Relaxed point defects in CuBiP2S6 (P-1)

Each is one defect in a periodic cell, named by the atoms that it adds and removes. Nearby atoms may have rearranged, and its site needn't be the most stable one. Unless it was free, the lattice is the bulk crystal's, which may come from another functional.

Bi in place of one S atom (Bi7Cu6P12S35, charge -3), loosely relaxed in r2SCAN+rVV10:
60
Lattice="6.895 -7.2041 0.0605 6.4158 0.4226 -9.9447 5.2288 6.4666 9.7823" pbc="T T T"
S 7.482 -0.85 -8.823
S 12.238 -3.712 -7.616
Bi 9.515 -2.603 -7.412
Cu 6.946 0.113 -6.78
S 8.127 1.942 -6.027
P 10.504 -6.182 -5.64
P 9.874 0.978 -5.583
S 7.79 -1.734 -5.397
S 11.801 -5.128 -4.547
S 11.155 2.033 -4.462
P 9.091 -0.64 -4.254
S 4.49 -1.537 -3.785
S 10.76 -1.611 -3.731
Cu 5.753 0.327 -3.28
Cu 11.885 0.259 -3.04
S 14.174 0.088 -2.859
S 8.645 -6.897 -2.813
S 8.001 0.224 -2.79
S 13.52 -3.362 -2.455
S 7.32 -3.278 -2.363
Bi 9.846 -4.43 -2.155
Bi 9.328 3.091 -2.169
S 5.043 1.148 -1.158
S 11.078 1.132 -0.954
P 6.248 2.754 -0.881
P 6.921 -4.388 -0.723
P 12.518 2.535 -0.637
S 9.854 4.938 -0.474
S 10.486 -2.322 -0.223
S 4.344 -2.229 -0.1
S 14.273 1.638 -0.134
S 7.904 2.013 0.045
Bi 8.874 -5.638 0.451
P 12.19 -3.019 0.613
P 6.037 -2.966 0.719
S 13.383 -1.391 0.779
S 7.4 -1.47 0.989
P 12.33 3.622 1.315
Bi 8.659 4.279 1.697
S 5.031 3.051 2.183
Bi 9.236 -3.226 2.299
S 10.864 2.946 2.497
S 9.905 6.634 2.541
S 10.56 -0.483 2.665
S 4.386 -0.313 2.754
Cu 12.837 -0.665 2.966
Cu 6.657 -0.495 3.033
S 14.019 1.233 3.588
S 7.856 1.366 3.634
P 9.515 0.375 4.17
S 6.76 4.8 4.263
S 7.352 -2.28 4.439
S 10.78 1.395 5.388
P 8.036 5.855 5.382
P 8.707 -1.239 5.488
S 10.411 -2.238 5.996
Cu 11.585 -0.376 6.686
Bi 8.927 2.146 7.492
S 6.334 3.387 7.77
S 10.8 0.569 8.738

Bi in place of one S atom (Bi7Cu6P12S35, charge +2, atomic moments summing to 0.7 μB), relaxed in r2SCAN+rVV10:
60
Lattice="6.895 -7.2041 0.0605 6.4158 0.4226 -9.9447 5.2288 6.4666 9.7823" pbc="T T T"
S 7.666 -0.948 -8.957
Bi 9.568 -2.651 -7.752
S 12.208 -3.647 -7.502
Cu 6.823 -0.164 -6.843
S 8.044 1.75 -6.371
P 10.482 -6.236 -5.656
P 9.766 0.849 -5.659
S 7.722 -1.857 -5.465
S 11.857 -5.176 -4.6
S 10.999 1.989 -4.554
P 8.968 -0.746 -4.345
S 4.487 -1.585 -3.767
S 10.721 -1.621 -3.806
Cu 5.705 0.276 -3.267
Cu 11.905 0.265 -3.133
S 8.694 -6.793 -2.767
S 7.945 0.203 -2.829
Bi 9.983 -4.224 -2.748
S 14.183 0.149 -2.745
S 13.481 -3.376 -2.45
Bi 9.223 2.681 -2.306
S 7.412 -3.278 -2.244
S 4.791 1.262 -1.209
S 11.087 1.071 -1.056
P 12.418 2.622 -0.851
P 6.195 2.74 -0.887
P 7.231 -4.476 -0.597
S 9.848 4.802 -0.321
S 10.404 -2.546 -0.199
S 4.56 -2.231 -0.113
S 7.821 1.934 0.02
S 14.062 1.843 0.088
P 12.162 -3.091 0.635
P 11.496 4.036 0.579
P 6.22 -3.032 0.781
S 13.42 -1.531 0.915
Bi 2.721 1.684 0.992
S 7.479 -1.417 1.081
Bi 8.5 4.063 2.13
S 5.025 2.941 2.226
S 11.121 2.996 2.247
S 9.797 6.516 2.512
Bi 9.253 -2.696 2.642
S 4.379 -0.453 2.73
S 10.563 -0.303 2.701
Cu 12.792 -0.588 3.077
Cu 6.639 -0.408 3.062
S 14.044 1.268 3.648
S 7.807 1.459 3.724
P 9.5 0.528 4.29
S 6.728 4.834 4.324
S 7.372 -2.138 4.537
S 10.828 1.535 5.434
P 8.053 5.866 5.465
P 8.773 -1.124 5.634
S 10.439 -2.163 6.055
Cu 11.631 -0.314 6.753
S 6.375 3.271 7.462
Bi 9.099 2.179 7.63
S 10.975 0.574 8.885

Cu in place of one Bi atom (Bi5Cu7P12S36, charge -2), loosely relaxed in r2SCAN+rVV10:
60
Lattice="6.895 -7.2041 0.0605 6.4158 0.4226 -9.9447 5.2288 6.4666 9.7823" pbc="T T T"
S 7.642 -0.895 -8.963
Bi 9.63 -2.474 -7.702
S 12.147 -3.644 -7.497
Cu 6.863 -0.059 -6.865
S 8.044 1.82 -6.336
P 9.7 0.915 -5.726
P 10.482 -6.226 -5.568
S 7.717 -1.809 -5.477
S 10.973 1.995 -4.564
S 11.814 -5.193 -4.469
P 9.024 -0.724 -4.393
S 10.73 -1.664 -3.902
S 4.503 -1.607 -3.75
Cu 11.883 0.221 -3.234
Cu 5.708 0.271 -3.134
S 14.155 0.096 -2.864
S 7.99 0.176 -2.823
S 8.71 -6.945 -2.702
Bi 9.204 2.66 -2.356
Bi 9.916 -4.326 -2.251
S 13.545 -3.411 -2.322
S 7.267 -3.238 -2.302
S 11.129 1.07 -1.088
S 4.891 1.184 -1.095
P 12.435 2.618 -0.841
P 7.029 -4.378 -0.668
S 10.774 -2.187 -0.705
P 6.183 2.726 -0.734
S 9.863 4.765 -0.258
S 4.565 -2.205 -0.076
S 8.734 -5.113 0.065
S 14.089 1.863 0.066
S 7.825 1.943 0.163
P 11.544 4.034 0.614
P 11.981 -3.013 0.668
P 6.245 -2.968 0.841
S 13.464 -1.592 1.025
S 7.64 -1.549 1.109
S 11.115 -3.852 2.242
S 11.188 2.94 2.241
Bi 8.504 4.048 2.177
Cu 9.317 -2.341 2.596
S 9.815 6.504 2.596
S 4.443 -0.421 2.744
S 10.584 -0.405 2.722
Cu 6.715 -0.579 3.101
Cu 12.828 -0.629 3.092
S 14.053 1.228 3.655
S 7.826 1.343 3.771
P 9.566 0.418 4.258
S 6.73 4.766 4.348
S 7.71 -2.382 4.381
S 10.832 1.481 5.448
P 8.043 5.819 5.482
P 8.855 -1.249 5.573
S 10.517 -2.161 6.247
Cu 11.684 -0.292 6.814
S 6.384 3.262 7.459
Bi 9.05 2.117 7.582
S 10.892 0.565 8.9

Cu in place of one Bi atom (Bi5Cu7P12S36, charge -1, atomic moments summing to 0.8 μB), loosely relaxed in r2SCAN+rVV10:
60
Lattice="6.895 -7.2041 0.0605 6.4158 0.4226 -9.9447 5.2288 6.4666 9.7823" pbc="T T T"
S 7.644 -0.898 -8.965
Bi 9.604 -2.465 -7.69
S 12.141 -3.664 -7.476
Cu 6.855 -0.048 -6.865
S 8.048 1.825 -6.33
P 9.706 0.919 -5.721
P 10.474 -6.221 -5.564
S 7.716 -1.802 -5.48
S 10.977 1.999 -4.56
S 11.804 -5.185 -4.466
P 9.029 -0.722 -4.392
S 10.731 -1.666 -3.905
S 4.503 -1.605 -3.761
Cu 11.885 0.225 -3.234
Cu 5.707 0.275 -3.138
S 14.157 0.103 -2.885
S 7.987 0.168 -2.823
S 8.714 -6.946 -2.693
S 13.534 -3.406 -2.307
S 7.264 -3.235 -2.285
Bi 9.196 2.644 -2.341
Bi 9.914 -4.342 -2.25
S 11.14 1.07 -1.09
S 4.887 1.181 -1.09
P 12.449 2.619 -0.85
P 7.039 -4.388 -0.659
S 10.748 -2.183 -0.686
P 6.181 2.718 -0.73
S 9.865 4.766 -0.264
S 4.581 -2.198 -0.07
S 8.743 -5.113 0.085
S 14.107 1.873 0.059
S 7.827 1.94 0.163
P 11.546 4.029 0.607
P 11.987 -2.996 0.655
P 6.223 -3.001 0.862
S 13.462 -1.574 1.007
S 7.628 -1.551 1.149
S 11.192 2.942 2.239
Bi 8.517 4.077 2.157
S 11.152 -3.837 2.27
Cu 9.333 -2.402 2.508
S 9.807 6.522 2.588
S 4.435 -0.413 2.735
S 10.56 -0.418 2.684
Cu 6.727 -0.613 3.132
Cu 12.788 -0.604 3.094
S 14.039 1.235 3.672
S 7.822 1.335 3.763
P 9.552 0.409 4.256
S 6.726 4.79 4.329
S 7.712 -2.41 4.398
S 10.838 1.469 5.416
P 8.043 5.825 5.482
P 8.863 -1.262 5.579
S 10.528 -2.163 6.247
Cu 11.687 -0.282 6.81
S 6.405 3.266 7.454
Bi 9.062 2.137 7.585
S 10.896 0.565 8.901

Cu in place of one P atom (Bi6Cu7P11S36, charge +2), loosely relaxed in r2SCAN+rVV10:
60
Lattice="6.895 -7.2041 0.0605 6.4158 0.4226 -9.9447 5.2288 6.4666 9.7823" pbc="T T T"
S 7.417 -0.881 -9.022
Bi 9.471 -2.417 -7.849
S 12.073 -3.611 -7.6
Cu 6.859 -0.041 -6.851
S 8.062 1.823 -6.208
P 9.767 0.845 -5.765
S 7.733 -1.867 -5.593
P 10.454 -6.176 -5.539
S 11.091 1.86 -4.618
S 11.783 -5.089 -4.459
P 9.062 -0.833 -4.474
S 10.748 -1.785 -3.874
S 4.524 -1.528 -3.691
Cu 5.809 0.354 -3.316
Cu 11.875 0.111 -3.194
S 8.051 0.037 -2.919
S 14.133 -0.017 -2.788
S 8.731 -6.776 -2.61
Bi 9.186 2.534 -2.593
Bi 10.011 -4.176 -2.258
S 7.488 -3.319 -2.349
S 13.293 -3.543 -2.225
S 5.939 1.843 -1.363
S 11 1.073 -1.17
P 12.316 2.625 -0.9
P 7.06 -4.411 -0.679
S 9.737 4.763 -0.543
S 4.526 -2.16 -0.267
S 7.643 1.777 -0.158
S 10.728 -2.221 -0.101
Cu 7.573 4.079 -0.087
S 13.97 1.877 0.029
S 8.719 -5.112 0.242
P 11.337 4.024 0.53
P 6.114 -2.972 0.718
P 12.379 -2.824 0.868
S 7.492 -1.474 0.996
S 13.635 -1.275 1.243
S 10.992 2.917 2.16
S 5.174 3.059 2.25
Bi 9.298 -3.028 2.339
S 4.36 -0.408 2.585
S 10.524 -0.505 2.735
Bi 8.466 4.015 2.677
S 9.801 6.479 2.692
Cu 6.608 -0.57 3.036
Cu 12.713 -0.49 3.384
S 7.784 1.315 3.707
S 14.041 1.304 3.672
P 9.49 0.392 4.281
S 7.469 -2.313 4.42
S 6.683 4.876 4.577
S 10.781 1.473 5.396
P 8.774 -1.274 5.579
P 8.08 5.948 5.622
S 10.475 -2.209 6.081
Cu 11.673 -0.312 6.724
S 6.33 3.271 7.418
Bi 8.936 2.09 7.616
S 10.932 0.555 8.839

Cu in place of one P atom (Bi6Cu7P11S36, charge -2), loosely relaxed in r2SCAN+rVV10:
60
Lattice="6.895 -7.2041 0.0605 6.4158 0.4226 -9.9447 5.2288 6.4666 9.7823" pbc="T T T"
S 7.659 -0.825 -8.959
Bi 9.543 -2.429 -7.617
S 12.121 -3.626 -7.457
Cu 6.896 0.044 -6.86
S 8.068 1.92 -6.269
P 10.493 -6.189 -5.643
P 9.752 1.019 -5.65
S 7.754 -1.708 -5.464
S 11.017 2.13 -4.583
S 11.806 -5.197 -4.447
P 9.056 -0.639 -4.325
S 4.395 -1.673 -3.933
S 10.749 -1.561 -3.789
Cu 11.922 0.354 -3.301
Cu 5.602 0.149 -3.107
S 8.628 -6.847 -2.851
S 14.175 0.199 -2.881
S 7.881 0.143 -2.785
S 7.267 -3.261 -2.295
Bi 10.254 -4.656 -2.15
Bi 8.943 2.554 -1.908
S 13.005 -3.316 -1.68
S 11.19 1.183 -1.202
S 4.571 0.625 -1.117
P 12.495 2.735 -0.907
P 7.015 -4.362 -0.682
S 9.893 4.83 -0.3
S 10.493 -2.028 -0.191
S 4.487 -2.244 -0.075
Cu 6.216 1.575 -0.12
S 14.098 1.946 0.024
S 8.671 -5.08 0.242
P 12.376 -2.719 0.175
S 8.302 1.72 0.389
P 11.571 4.102 0.581
P 6.117 -3.024 0.826
S 13.689 -1.306 0.853
S 7.444 -1.474 1.06
S 5.288 3.082 1.62
Bi 8.468 3.895 2.03
Bi 9.509 -2.943 2.161
S 11.229 3.02 2.221
S 9.854 6.582 2.571
S 10.58 -0.412 2.669
S 4.377 -0.372 2.757
Cu 12.866 -0.56 2.906
Cu 6.638 -0.514 3.114
S 14.066 1.298 3.598
S 7.804 1.394 3.728
P 9.523 0.44 4.226
S 6.636 4.853 4.232
S 7.525 -2.274 4.447
S 10.836 1.508 5.339
P 7.976 5.857 5.356
P 8.803 -1.193 5.56
S 10.456 -2.147 6.138
Cu 11.597 -0.272 6.728
S 6.504 3.406 7.43
Bi 9.121 2.239 7.538
S 10.923 0.55 8.869

Cu in place of one P atom (Bi6Cu7P11S36, charge -4), loosely relaxed in r2SCAN+rVV10:
60
Lattice="6.895 -7.2041 0.0605 6.4158 0.4226 -9.9447 5.2288 6.4666 9.7823" pbc="T T T"
S 7.7 -0.884 -8.949
Bi 9.533 -2.504 -7.62
S 12.176 -3.592 -7.55
Cu 6.91 0.018 -6.857
S 8.093 1.886 -6.26
P 10.52 -6.211 -5.606
P 9.772 0.96 -5.648
S 7.76 -1.739 -5.473
S 11.029 2.03 -4.539
S 11.822 -5.169 -4.444
P 9.042 -0.667 -4.308
S 4.429 -1.634 -3.83
S 10.723 -1.615 -3.769
Cu 11.874 0.278 -3.176
Cu 5.62 0.209 -3.066
S 14.162 0.182 -2.866
S 8.659 -6.846 -2.781
S 7.898 0.156 -2.794
S 13.456 -3.285 -2.609
S 7.367 -3.272 -2.353
Bi 10.381 -4.596 -2.058
Bi 8.737 2.768 -2.149
S 11.179 1.072 -1.084
S 4.797 0.81 -1.001
Cu 6.218 2.556 -0.872
P 12.444 2.596 -0.872
P 7.021 -4.335 -0.737
S 9.934 4.847 -0.231
S 4.422 -2.244 -0.125
S 10.556 -2.208 -0.106
S 14.135 1.89 0.03
S 8.62 -5.122 0.225
S 8.075 1.906 0.318
P 12.296 -3.151 0.601
P 11.603 4.037 0.594
P 6.114 -2.942 0.736
S 7.365 -1.351 0.932
S 13.614 -1.546 0.991
Bi 8.51 3.877 1.985
Bi 9.381 -2.982 2.18
S 11.323 2.955 2.237
S 4.92 3.15 2.363
S 9.875 6.584 2.591
S 10.567 -0.438 2.692
S 4.381 -0.443 2.768
Cu 12.852 -0.599 2.981
Cu 6.67 -0.488 3.041
S 14.078 1.262 3.623
S 7.811 1.396 3.729
P 9.52 0.439 4.23
S 6.678 4.835 4.315
S 7.502 -2.217 4.411
S 10.826 1.504 5.35
P 7.997 5.862 5.43
P 8.788 -1.187 5.56
S 10.453 -2.145 6.125
Cu 11.632 -0.288 6.704
Bi 9.03 2.229 7.543
S 6.431 3.318 7.465
S 10.912 0.589 8.82

Cu in place of one P atom (Bi6Cu7P11S36, charge +3, atomic moments summing to 0.8 μB), loosely relaxed in r2SCAN+rVV10:
60
Lattice="6.895 -7.2041 0.0605 6.4158 0.4226 -9.9447 5.2288 6.4666 9.7823" pbc="T T T"
S 7.421 -0.876 -9.013
Bi 9.464 -2.422 -7.843
S 12.059 -3.611 -7.586
Cu 6.863 -0.027 -6.836
S 8.062 1.833 -6.156
P 9.76 0.832 -5.747
P 10.434 -6.169 -5.559
S 7.72 -1.856 -5.568
S 11.112 1.837 -4.603
S 11.745 -5.054 -4.479
P 9.059 -0.842 -4.451
S 10.737 -1.792 -3.848
S 4.566 -1.47 -3.687
Cu 5.919 0.415 -3.398
Cu 11.895 0.088 -3.163
S 8.099 0.046 -2.862
S 14.148 -0.037 -2.776
Bi 9.288 2.631 -2.652
S 8.721 -6.789 -2.61
S 13.366 -3.437 -2.305
S 7.443 -3.328 -2.34
Bi 9.926 -4.215 -2.226
S 5.996 1.957 -1.532
S 10.982 1.093 -1.177
P 12.321 2.624 -0.892
P 7.023 -4.425 -0.664
S 9.743 4.739 -0.522
S 4.498 -2.165 -0.252
S 7.549 1.753 -0.204
S 10.74 -2.235 -0.107
Cu 7.58 4.047 -0.067
S 13.969 1.862 0.032
S 8.694 -5.122 0.244
P 11.357 4.016 0.552
P 6.091 -2.975 0.729
P 12.355 -2.844 0.901
S 7.475 -1.481 0.998
S 13.656 -1.32 1.215
S 11.012 2.915 2.188
Bi 9.275 -3.019 2.348
S 5.157 3.041 2.274
S 4.348 -0.402 2.596
S 10.515 -0.52 2.723
Bi 8.505 4.015 2.688
S 9.809 6.486 2.684
Cu 6.599 -0.564 3.037
Cu 12.697 -0.524 3.366
S 7.793 1.312 3.688
S 14.008 1.281 3.652
P 9.49 0.382 4.277
S 7.456 -2.313 4.417
S 6.72 4.862 4.576
S 10.779 1.457 5.4
P 8.769 -1.282 5.574
P 8.095 5.963 5.617
S 10.48 -2.222 6.068
Cu 11.666 -0.322 6.729
S 6.325 3.276 7.427
Bi 8.93 2.067 7.626
S 10.908 0.532 8.848

Cu in place of one P atom (Bi6Cu7P11S36, charge +1, atomic moments summing to 0.7 μB), loosely relaxed in r2SCAN+rVV10:
60
Lattice="6.895 -7.2041 0.0605 6.4158 0.4226 -9.9447 5.2288 6.4666 9.7823" pbc="T T T"
S 7.455 -0.901 -9.005
Bi 9.477 -2.469 -7.815
S 12.091 -3.622 -7.593
Cu 6.852 -0.041 -6.853
S 8.072 1.814 -6.216
P 9.77 0.831 -5.769
S 7.721 -1.869 -5.583
P 10.447 -6.158 -5.525
S 11.091 1.842 -4.615
S 11.794 -5.086 -4.469
P 9.051 -0.833 -4.474
S 10.747 -1.786 -3.877
S 4.52 -1.51 -3.684
Cu 5.814 0.361 -3.312
Cu 11.873 0.106 -3.179
S 8.056 0.039 -2.917
S 14.136 -0.001 -2.785
S 8.728 -6.769 -2.602
Bi 9.192 2.532 -2.588
S 13.341 -3.561 -2.287
S 7.495 -3.304 -2.335
Bi 10.041 -4.068 -2.189
S 5.954 1.852 -1.382
S 11.007 1.07 -1.154
P 12.326 2.62 -0.889
P 7.058 -4.403 -0.672
S 9.783 4.788 -0.536
S 4.501 -2.182 -0.246
S 7.671 1.721 -0.197
S 10.673 -2.209 -0.091
Cu 7.651 4.025 -0.139
S 13.981 1.863 0.029
S 8.713 -5.121 0.237
P 11.354 4.019 0.542
P 6.114 -2.966 0.73
P 12.396 -2.98 0.783
S 7.457 -1.454 0.986
S 13.567 -1.311 1.232
S 10.983 2.934 2.168
Bi 9.359 -3.017 2.308
S 5.074 3.103 2.355
S 4.369 -0.442 2.6
Bi 8.408 4.113 2.614
S 10.525 -0.491 2.737
S 9.789 6.507 2.68
Cu 6.623 -0.584 3.048
Cu 12.724 -0.508 3.328
S 7.769 1.32 3.696
S 14.027 1.314 3.697
P 9.469 0.4 4.273
S 7.469 -2.321 4.44
S 6.684 4.891 4.575
S 10.766 1.475 5.394
P 8.765 -1.267 5.576
P 8.07 5.964 5.636
S 10.465 -2.196 6.094
Cu 11.675 -0.308 6.722
S 6.326 3.263 7.42
Bi 8.935 2.102 7.597
S 10.927 0.57 8.832

Cu in place of one P atom (Bi6Cu7P11S36, charge -1, atomic moments summing to 0.8 μB), loosely relaxed in r2SCAN+rVV10:
60
Lattice="6.895 -7.2041 0.0605 6.4158 0.4226 -9.9447 5.2288 6.4666 9.7823" pbc="T T T"
S 7.654 -0.837 -8.952
Bi 9.546 -2.425 -7.621
S 12.128 -3.647 -7.458
Cu 6.893 0.037 -6.852
S 8.063 1.915 -6.259
P 9.75 1.017 -5.651
P 10.485 -6.192 -5.643
S 7.743 -1.717 -5.46
S 11.018 2.12 -4.575
S 11.8 -5.171 -4.452
P 9.058 -0.652 -4.337
S 4.398 -1.629 -3.844
S 10.753 -1.573 -3.806
Cu 11.914 0.343 -3.288
Cu 5.647 0.17 -3.147
S 8.617 -6.805 -2.85
S 14.165 0.161 -2.865
S 7.938 0.137 -2.764
S 7.324 -3.279 -2.29
Bi 10.229 -4.578 -2.204
Bi 8.988 2.605 -1.978
S 13.011 -3.286 -1.714
S 4.577 0.638 -1.182
S 11.168 1.191 -1.197
P 12.485 2.738 -0.899
P 7.049 -4.377 -0.676
S 9.882 4.83 -0.305
S 10.495 -2.029 -0.184
S 4.508 -2.26 -0.079
Cu 6.12 1.595 -0.075
S 14.082 1.936 0.043
P 12.393 -2.687 0.139
S 8.709 -5.084 0.256
S 8.265 1.722 0.313
P 11.555 4.097 0.588
P 6.127 -3.047 0.831
S 13.682 -1.288 0.866
S 7.453 -1.486 1.074
S 5.356 3.051 1.561
Bi 8.452 3.87 2.004
Bi 9.466 -2.925 2.181
S 11.19 3.013 2.223
S 9.853 6.558 2.593
S 10.573 -0.413 2.677
S 4.376 -0.369 2.751
Cu 12.852 -0.571 2.937
Cu 6.635 -0.52 3.118
S 14.062 1.298 3.604
S 7.797 1.388 3.719
P 9.515 0.444 4.233
S 6.667 4.841 4.259
S 7.529 -2.283 4.442
S 10.813 1.529 5.345
P 7.976 5.878 5.382
P 8.809 -1.2 5.561
S 10.469 -2.145 6.132
Cu 11.591 -0.254 6.711
S 6.501 3.403 7.438
Bi 9.092 2.169 7.581
S 10.951 0.536 8.882

Cu in place of one P atom (Bi6Cu7P11S36, charge -3, atomic moments summing to 0.8 μB), loosely relaxed in r2SCAN+rVV10:
60
Lattice="6.895 -7.2041 0.0605 6.4158 0.4226 -9.9447 5.2288 6.4666 9.7823" pbc="T T T"
S 7.702 -0.882 -8.941
Bi 9.542 -2.482 -7.613
S 12.179 -3.606 -7.544
Cu 6.912 0.019 -6.855
S 8.089 1.892 -6.255
P 10.512 -6.209 -5.609
P 9.773 0.968 -5.648
S 7.756 -1.734 -5.46
S 11.04 2.046 -4.555
S 11.806 -5.159 -4.438
P 9.046 -0.66 -4.308
S 4.465 -1.595 -3.784
S 10.725 -1.608 -3.764
Cu 11.88 0.292 -3.19
Cu 5.64 0.253 -3.018
S 14.162 0.18 -2.868
S 8.644 -6.852 -2.795
S 7.931 0.188 -2.784
S 13.477 -3.256 -2.484
S 7.357 -3.27 -2.344
Bi 10.249 -4.609 -2.116
Bi 8.832 2.804 -2.149
S 11.171 1.085 -1.096
S 4.725 0.84 -0.995
P 12.447 2.604 -0.876
Cu 6.126 2.54 -0.848
P 7.013 -4.341 -0.727
S 9.941 4.862 -0.234
S 4.434 -2.236 -0.12
S 10.554 -2.236 -0.124
S 14.132 1.89 0.029
S 8.616 -5.126 0.231
S 8.08 1.91 0.233
P 12.277 -3.116 0.6
P 11.608 4.041 0.594
P 6.113 -2.953 0.746
S 13.614 -1.559 0.952
S 7.394 -1.38 0.954
Bi 8.536 3.858 1.971
Bi 9.357 -2.993 2.205
S 11.292 2.956 2.235
S 4.967 3.111 2.302
S 9.877 6.572 2.603
S 10.576 -0.478 2.692
S 4.381 -0.431 2.76
Cu 12.87 -0.64 2.977
Cu 6.664 -0.494 3.046
S 14.064 1.241 3.605
S 7.822 1.383 3.695
P 9.525 0.426 4.218
S 6.719 4.809 4.322
S 7.497 -2.233 4.42
S 10.818 1.506 5.336
P 8.025 5.859 5.431
P 8.789 -1.191 5.561
S 10.457 -2.151 6.123
Cu 11.619 -0.277 6.699
S 6.437 3.324 7.464
Bi 9.031 2.214 7.554
S 10.908 0.581 8.821

Cu in place of one S atom (Bi6Cu7P12S35, charge +1), loosely relaxed in r2SCAN+rVV10:
60
Lattice="6.895 -7.2041 0.0605 6.4158 0.4226 -9.9447 5.2288 6.4666 9.7823" pbc="T T T"
S 7.686 -0.917 -8.946
Bi 9.689 -2.435 -7.782
S 12.242 -3.717 -7.523
Cu 6.896 -0.081 -6.905
S 8.042 1.801 -6.291
P 10.565 -6.345 -5.655
P 9.738 0.908 -5.662
S 7.797 -1.865 -5.429
S 13.833 -1.818 -5.357
S 11.746 -5.148 -4.549
S 11 1.992 -4.514
P 8.993 -0.672 -4.289
Bi 9.166 -4.135 -3.698
S 4.491 -1.557 -3.632
S 10.668 -1.584 -3.616
Cu 11.92 0.304 -3.103
Cu 5.575 0.392 -3.098
S 8.659 -6.785 -2.841
S 7.865 0.241 -2.814
S 14.202 0.14 -2.708
S 13.466 -3.351 -2.392
S 7.043 -3.112 -2.299
Bi 9.144 2.671 -2.262
S 4.523 1.432 -1.146
S 11.117 1.083 -1.014
P 6.051 2.76 -0.86
P 12.486 2.595 -0.815
P 7.341 -4.378 -0.708
Cu 9.594 -4.458 -0.595
S 9.901 4.748 -0.274
S 4.678 -2.214 -0.091
S 10.39 -2.435 0.049
S 7.692 1.891 0.019
S 14.138 1.849 0.129
P 11.568 4.001 0.624
P 6.332 -3.059 0.821
P 12.195 -3.079 0.763
S 13.512 -1.526 0.925
S 7.55 -1.458 1.19
Bi 8.486 3.937 2.099
S 11.174 2.937 2.273
S 5.117 3.007 2.345
S 9.853 6.417 2.532
Bi 9.365 -2.929 2.655
S 10.545 -0.512 2.786
S 4.41 -0.411 2.763
Cu 12.807 -0.739 3.082
Cu 6.64 -0.523 3.151
S 14.075 1.12 3.533
S 7.813 1.36 3.723
P 9.48 0.419 4.322
S 6.793 4.715 4.343
S 10.797 1.491 5.411
P 8.067 5.81 5.47
P 8.758 -1.197 5.691
S 10.444 -2.208 6.128
Cu 11.605 -0.337 6.77
S 6.496 3.243 7.508
Bi 9.217 2.153 7.752
S 11.182 0.529 8.945

Cu in place of one S atom (Bi6Cu7P12S35, charge +3), loosely relaxed in r2SCAN+rVV10:
60
Lattice="6.895 -7.2041 0.0605 6.4158 0.4226 -9.9447 5.2288 6.4666 9.7823" pbc="T T T"
S 7.637 -0.93 -8.999
Bi 9.539 -2.525 -7.868
Cu 6.866 -0.041 -6.92
S 8.072 1.844 -6.406
P 9.755 0.969 -5.735
P 10.461 -6.163 -5.592
S 7.783 -1.766 -5.558
S 14.19 -2.284 -5.103
S 11.005 2.083 -4.594
S 11.814 -5.142 -4.479
P 9.072 -0.69 -4.448
S 10.859 -1.591 -3.992
S 4.524 -1.549 -3.803
Cu 11.926 0.277 -3.256
Cu 5.757 0.282 -3.158
S 8.057 0.169 -2.855
S 14.172 0.156 -2.793
S 8.694 -6.843 -2.71
S 7.39 -3.22 -2.517
Bi 9.294 2.588 -2.368
Bi 9.995 -4.439 -2.311
S 13.577 -3.467 -2.252
S 11.15 1.021 -1.088
S 4.899 1.117 -1.058
P 12.422 2.608 -0.859
P 7.029 -4.072 -0.744
P 6.25 2.603 -0.734
S 10.64 -2.294 -0.218
S 4.447 -2.06 -0.22
S 9.827 4.713 -0.201
S 14.113 1.882 0.022
S 8.623 -5.045 0.106
S 7.875 1.75 0.195
P 6.324 -2.363 0.62
P 11.531 3.972 0.624
P 12.252 -3.092 0.708
S 13.603 -1.588 0.986
Cu 7.289 -0.319 1.122
Bi 9.327 -3.218 2.198
Bi 8.659 4.166 2.24
S 11.258 2.905 2.282
S 4.875 3.058 2.326
S 6.049 -3.42 2.397
S 9.835 6.615 2.547
S 10.571 -0.671 2.715
S 4.421 -0.43 2.742
Cu 12.833 -0.66 3.052
S 7.481 0.445 3.362
S 14.015 1.246 3.613
Cu 6.096 -1.474 3.923
P 9.375 0.101 4.166
S 6.752 4.796 4.381
S 10.46 1.506 5.171
P 8.061 5.88 5.469
P 8.895 -1.297 5.794
S 10.638 -2.027 6.414
Cu 11.671 0.02 6.706
S 6.314 3.302 7.461
Bi 8.987 2.292 7.556
S 10.889 0.871 8.897

Cu in place of one S atom (Bi6Cu7P12S35, charge -1), loosely relaxed in r2SCAN+rVV10:
60
Lattice="6.895 -7.2041 0.0605 6.4158 0.4226 -9.9447 5.2288 6.4666 9.7823" pbc="T T T"
S 7.528 -0.936 -8.975
Bi 9.609 -2.496 -7.869
Cu 6.882 -0.09 -6.843
S 8.048 1.806 -6.333
P 9.705 0.879 -5.769
P 10.492 -6.191 -5.559
S 7.769 -1.853 -5.536
S 11.015 1.928 -4.597
S 11.815 -5.128 -4.467
P 9.051 -0.776 -4.428
S 10.741 -1.701 -3.846
S 4.545 -1.569 -3.764
Cu 11.898 0.169 -3.237
Cu 5.725 0.311 -3.152
S 8.006 0.154 -2.881
S 14.144 0.063 -2.804
S 8.716 -6.869 -2.646
S 7.434 -3.225 -2.602
Bi 9.333 2.537 -2.422
S 13.66 -3.534 -2.27
Bi 9.974 -4.359 -2.221
S 11.126 0.948 -1.067
S 4.886 1.116 -1.041
P 6.944 -4.067 -0.853
P 12.368 2.55 -0.8
P 6.307 2.544 -0.726
S 4.131 -2.164 -0.373
S 10.798 -2.332 -0.226
S 9.766 4.612 -0.192
S 14.062 1.812 0.025
S 8.53 -4.896 0.103
S 7.876 1.523 0.179
P 6.082 -2.419 0.419
Cu 7.488 -0.674 0.725
P 11.474 3.945 0.668
P 12.364 -3.186 0.798
S 13.661 -1.592 0.996
Bi 9.061 -2.52 1.985
S 5.874 -3.624 2.103
S 11.183 2.894 2.331
Bi 8.512 4.03 2.326
S 5.154 3.015 2.382
S 9.843 6.502 2.641
S 4.427 -0.417 2.673
S 10.674 -0.461 2.797
Cu 12.925 -0.673 3.068
Cu 6.535 -0.459 3.469
S 14.063 1.234 3.629
S 7.867 1.343 3.785
P 9.577 0.388 4.304
S 7.537 -2.285 4.456
S 6.76 4.798 4.452
S 10.854 1.475 5.42
P 8.084 5.884 5.537
P 8.824 -1.245 5.628
S 10.485 -2.175 6.261
Cu 11.665 -0.28 6.83
Bi 8.907 2.194 7.483
S 6.197 3.256 7.511
S 10.835 0.825 8.8
